Relaxed point defects in Hf6Al2N (Fm-3m)

Each is one defect in a periodic cell, named by the atoms that it adds and removes. Nearby atoms may have rearranged, and its site needn't be the most stable one. Unless it was free, the lattice is the bulk crystal's, which may come from another functional.

Fe in place of one Hf atom (Al12FeHf35N6, net moment 0.2 μB), relaxed in PBEsol:
54
Lattice="8.6814 4.3407 -4.3407 4.3407 -8.6814 -4.3407 -8.6814 4.3407 -4.3407" pbc="T T T"
Al 2.212 2.152 -10.868
Al 2.184 -2.18 -10.838
Al 6.488 -2.195 -10.823
Hf 4.449 0.009 -10.834
N -4.102 -4.341 -8.676
Fe -2.058 -4.346 -8.671
Hf 2.082 -4.342 -8.676
N 4.308 -4.336 -8.682
Hf 6.544 -4.334 -8.684
Hf 10.891 -4.335 -8.682
Hf -0.173 -2.254 -8.683
Hf 8.687 -2.22 -8.693
Hf 4.357 -2.126 -8.682
N 0.016 -0.048 -8.69
Hf 2.231 -0.013 -8.703
Hf -2.209 0.093 -8.671
Hf 4.366 2.142 -8.672
Hf -0.003 2.193 -8.686
Hf 2.144 4.259 -8.683
Hf 0.109 6.498 -8.686
Hf 6.485 0.006 -8.596
Hf 8.688 -4.351 -6.562
Hf -0.174 -4.342 -6.594
Hf 0.016 4.345 -6.551
Al 2.19 -6.497 -6.521
Al 6.494 -6.477 -6.541
Hf 4.368 -4.341 -6.474
Al 2.137 -2.199 -6.545
Al 6.511 -2.16 -6.502
Al -2.191 -2.123 -6.465
Hf -4.356 0.015 -6.546
Hf -0.047 -0.004 -6.484
Hf 4.338 0.008 -6.53
Hf 8.706 -0.005 -6.478
Al -2.204 2.209 -6.478
Al 2.17 2.165 -6.517
Al 6.553 2.191 -6.488
Hf 4.346 4.357 -6.457
Hf -4.514 4.347 -6.423
Hf 2.226 -4.397 -4.391
N 0.022 -4.343 -4.383
Hf -0.016 -2.131 -4.351
Hf 2.132 -0.006 -4.429
Hf 4.465 -6.501 -4.335
Hf 4.294 -2.194 -4.332
N -4.318 0.047 -4.334
N 4.357 0.013 -4.288
Hf 6.572 0.026 -4.323
Hf -2.115 0.054 -4.28
Hf 0.027 2.138 -4.337
Hf 4.347 2.225 -4.326
Hf -4.516 2.258 -4.335
Al 2.149 -2.212 -2.214
Hf 0.124 -0.002 -2.176

Fe in place of one Al atom (Al11FeHf36N6, net moment 2 μB), relaxed in PBEsol:
54
Lattice="8.6814 4.3407 -4.3407 4.3407 -8.6814 -4.3407 -8.6814 4.3407 -4.3407" pbc="T T T"
Al 2.169 -2.165 -10.853
Al 2.16 2.169 -10.851
Hf 4.358 0.017 -10.821
N -4.336 -4.336 -8.679
Hf -2.139 -4.322 -8.665
Hf 2.127 -4.33 -8.67
Hf 6.551 -4.34 -8.679
Hf 10.809 -4.331 -8.672
Hf -0.013 -2.202 -8.665
Hf 8.672 -2.213 -8.693
Hf 4.351 -2.127 -8.689
Hf -2.203 -0.018 -8.663
N -0.005 -0.005 -8.676
Hf 2.216 -0.002 -8.68
Hf 6.482 0.016 -8.697
Hf 4.358 2.14 -8.699
Hf -0.01 2.212 -8.665
Hf 2.127 4.331 -8.691
Hf 0.01 6.471 -8.67
Hf 8.671 -4.357 -6.553
Hf 4.351 0.008 -6.554
Hf -0.006 4.344 -6.551
Hf 4.349 -4.35 -6.468
Hf -0.014 -4.321 -6.542
Fe -2.165 -2.167 -6.515
Al 2.181 -2.169 -6.512
Al 6.518 -2.172 -6.509
Hf -4.328 -0.016 -6.541
Hf -0.013 -0.016 -6.48
Hf 8.672 0.011 -6.468
Al -2.173 2.176 -6.509
Al 2.169 2.172 -6.516
Al 6.515 2.173 -6.505
Hf -4.352 4.348 -6.468
Hf 4.35 4.329 -6.471
Al 2.174 6.505 -6.514
Hf -0.014 -2.139 -4.36
Hf -2.139 -0.016 -4.36
Hf 2.127 -0.011 -4.351
Hf 4.353 -6.481 -4.325
N -0.003 -4.336 -4.346
Hf 2.214 -4.338 -4.343
Hf 4.349 -2.214 -4.331
N -4.336 -0.003 -4.346
N 4.34 -0.001 -4.341
Hf 6.551 -0.002 -4.341
Hf -0.012 2.127 -4.348
Hf -4.338 2.216 -4.342
Hf 4.335 2.21 -4.344
N 0 4.341 -4.34
Al 2.167 -2.173 -2.167
Hf 0.003 0.001 -2.216
Al -2.174 2.167 -2.168
Al 2.168 2.168 -2.176

Fe in place of one N atom (Al12FeHf36N5), relaxed in PBEsol:
54
Lattice="8.6814 4.3407 -4.3407 4.3407 -8.6814 -4.3407 -8.6814 4.3407 -4.3407" pbc="T T T"
Al 2.148 2.188 -10.829
Hf 4.337 -0.004 -10.709
Hf 0.028 -2.206 -8.68
Hf 8.654 -2.205 -8.683
Hf 4.338 -2.133 -8.652
Hf -2.206 0.034 -8.679
N 0 -0.005 -8.686
Hf 6.476 0 -8.654
Hf 4.342 2.134 -8.654
Hf 0.001 2.203 -8.678
Hf 2.135 4.313 -8.681
Hf -0.004 6.368 -8.677
Hf 2.206 0.003 -8.647
Hf 0.027 -4.342 -6.546
Hf 4.343 -4.311 -6.474
Hf 8.653 -4.339 -6.547
Al 2.171 -2.169 -6.512
Al 6.511 -2.171 -6.509
Al -2.148 -2.147 -6.493
Hf -4.342 0.028 -6.547
Hf -0.001 0.004 -6.478
Hf 4.342 -0.004 -6.544
Hf 8.683 -0.028 -6.475
Al 6.488 2.147 -6.529
Al -2.17 2.171 -6.513
Al 2.17 2.169 -6.51
Hf -4.313 4.339 -6.475
Hf -0.002 4.311 -6.548
Hf 4.313 4.342 -6.476
Al -2.192 6.487 -6.487
Al 2.188 6.488 -6.488
Hf -0.001 -2.134 -4.368
Hf -2.135 0 -4.369
Hf 2.135 -0.003 -4.375
Hf 0.002 2.133 -4.371
Hf 4.345 -6.368 -4.345
N 0 -4.34 -4.34
Hf 2.206 -4.313 -4.341
Hf 4.34 -2.203 -4.345
N -4.341 0 -4.341
N 4.341 0.005 -4.336
Hf 6.547 -0.034 -4.344
Hf -4.313 2.205 -4.339
Hf 4.313 2.206 -4.343
Hf -6.37 4.341 -4.341
Hf -2.202 4.34 -4.34
N 0 4.341 -4.341
Hf 2.202 4.341 -4.341
Hf 6.37 4.34 -4.34
Hf 0.004 0.004 -2.313
Al 2.193 -2.188 -2.193
Al -2.188 2.194 -2.194
Al 2.192 2.194 -2.194
Fe 0 0 0
